Relaxed structures from a DFT study of a free-standing 0.44 nm thick (110) film of Au (Fm-3m); 3 atomic layers

They can include metastable forms, forms that only their symmetry keeps from distorting, and reference structures, such as a clean host or a free molecule. Many lattices were held, and may come from another functional.

A film (3 Au atoms), relaxed in PBEsol:
3
Lattice="2.9184 0 0 0 4.1272 0 0 0 17.9" pbc="T T F"
Au 0 0 7.587
Au 1.459 2.064 8.95
Au 0 0 10.313

A film (3 Au atoms), relaxed in r2SCAN:
3
Lattice="2.9184 0 0 0 4.1272 0 0 0 17.9" pbc="T T F"
Au 0 0 7.553
Au 1.459 2.064 8.95
Au 0 0 10.347
